Relaxed structures: Pm-3m CsBr(110) on P-4m2 CdZnTe2(112) [zincblende (110)]

2 cells of CsBr(110) on 1 of CdZnTe2(112), with [1-10] along [1-10]; the film is strained by +4.7% and +3.7% in the plane and −2.4% along its normal. The learned potential PET-MAD placed the film on the substrate, for up to three pairs of terminations. DFT then relaxed up to 6 Å on each side of the interface, with the rest of the substrate held and the rest of the film rigid, and the same atoms of each slab alone.

The interface (12 Br, 10 Cd, 12 Cs, 20 Te and 10 Zn atoms), relaxed in r2SCAN+rVV10:
64
Lattice="6.2657 0 0 0 8.9427 0 0 0 51.84" pbc="T T F"
Te 1.535 8.486 6.687
Te 1.324 4.248 6.85
Cd 2.679 1.925 7.5
Zn 2.688 6.335 7.539
Zn 0.023 4.149 9.131
Te 4.729 6.304 9.131
Cd 0.087 8.62 9.092
Te 4.747 1.997 9.328
Te 1.564 4.096 11.315
Zn 3.133 1.951 11.429
Cd 3.133 6.423 11.429
Te 1.566 8.753 11.522
Te 4.699 1.897 13.572
Cd 0 4.228 13.665
Zn 0 8.699 13.665
Te 4.699 6.558 13.757
Te 1.566 8.645 15.807
Cd 3.133 2.033 15.9
Zn 3.133 6.504 15.9
Te 1.566 4.362 15.992
Te 4.699 6.45 18.042
Zn 0 4.309 18.135
Cd 0 8.78 18.135
Te 4.699 2.167 18.228
Te 1.566 4.255 20.278
Zn 3.133 2.114 20.37
Cd 3.133 6.585 20.37
Te 1.566 8.915 20.463
Te 4.686 2.053 22.508
Cd 6.249 4.381 22.58
Zn 0.01 8.874 22.622
Te 4.709 6.731 22.681
Te 1.643 4.514 24.848
Zn 3.13 6.727 24.807
Te 1.516 8.808 24.827
Cd 3.175 2.117 24.879
Zn 5.896 4.508 26.448
Te 4.488 6.571 27.035
Cd 6.068 8.864 27.095
Te 4.72 2.355 27.18
Br 0.369 8.741 29.925
Cs 3.154 6.386 30.435
Cs 3.127 2.135 30.471
Br 0.129 4.298 30.53
Cs 0.118 2.042 33.312
Cs 0.124 6.523 33.298
Br 3.29 8.736 33.271
Br 3.267 4.265 33.419
Cs 3.267 2.043 36.293
Br 0.134 4.279 36.293
Cs 3.267 6.515 36.293
Br 0.134 8.751 36.293
Cs 0.134 2.043 39.241
Br 3.267 4.279 39.241
Cs 0.134 6.515 39.241
Br 3.267 8.751 39.241
Cs 3.279 2.052 42.201
Br 0.127 4.275 42.204
Cs 3.279 6.523 42.201
Br 0.127 8.746 42.204
Cs 0.133 2.043 45.137
Cs 0.133 6.515 45.137
Br 3.263 4.277 45.153
Br 3.263 8.748 45.153

The strained slab of Pm-3m CsBr(110) alone (12 Br and 12 Cs atoms), relaxed in r2SCAN+rVV10:
24
Lattice="6.2657 0 0 0 8.9427 0 0 0 28" pbc="T T F"
Cs 3.259 2.042 6.622
Br 0.119 4.287 6.61
Cs 3.264 6.514 6.622
Br 0.117 8.76 6.595
Br 3.26 8.748 9.55
Cs 0.13 2.054 9.564
Br 3.256 4.283 9.56
Cs 0.122 6.523 9.562
Cs 3.267 2.043 12.544
Br 0.134 4.279 12.544
Cs 3.267 6.515 12.544
Br 0.134 8.751 12.544
Cs 0.134 2.043 15.492
Br 3.267 4.279 15.492
Cs 0.134 6.515 15.492
Br 3.267 8.751 15.492
Cs 3.279 2.052 18.452
Br 0.127 4.275 18.455
Cs 3.279 6.523 18.452
Br 0.127 8.746 18.455
Cs 0.133 2.043 21.388
Br 3.263 4.277 21.404
Cs 0.133 6.515 21.388
Br 3.263 8.748 21.404
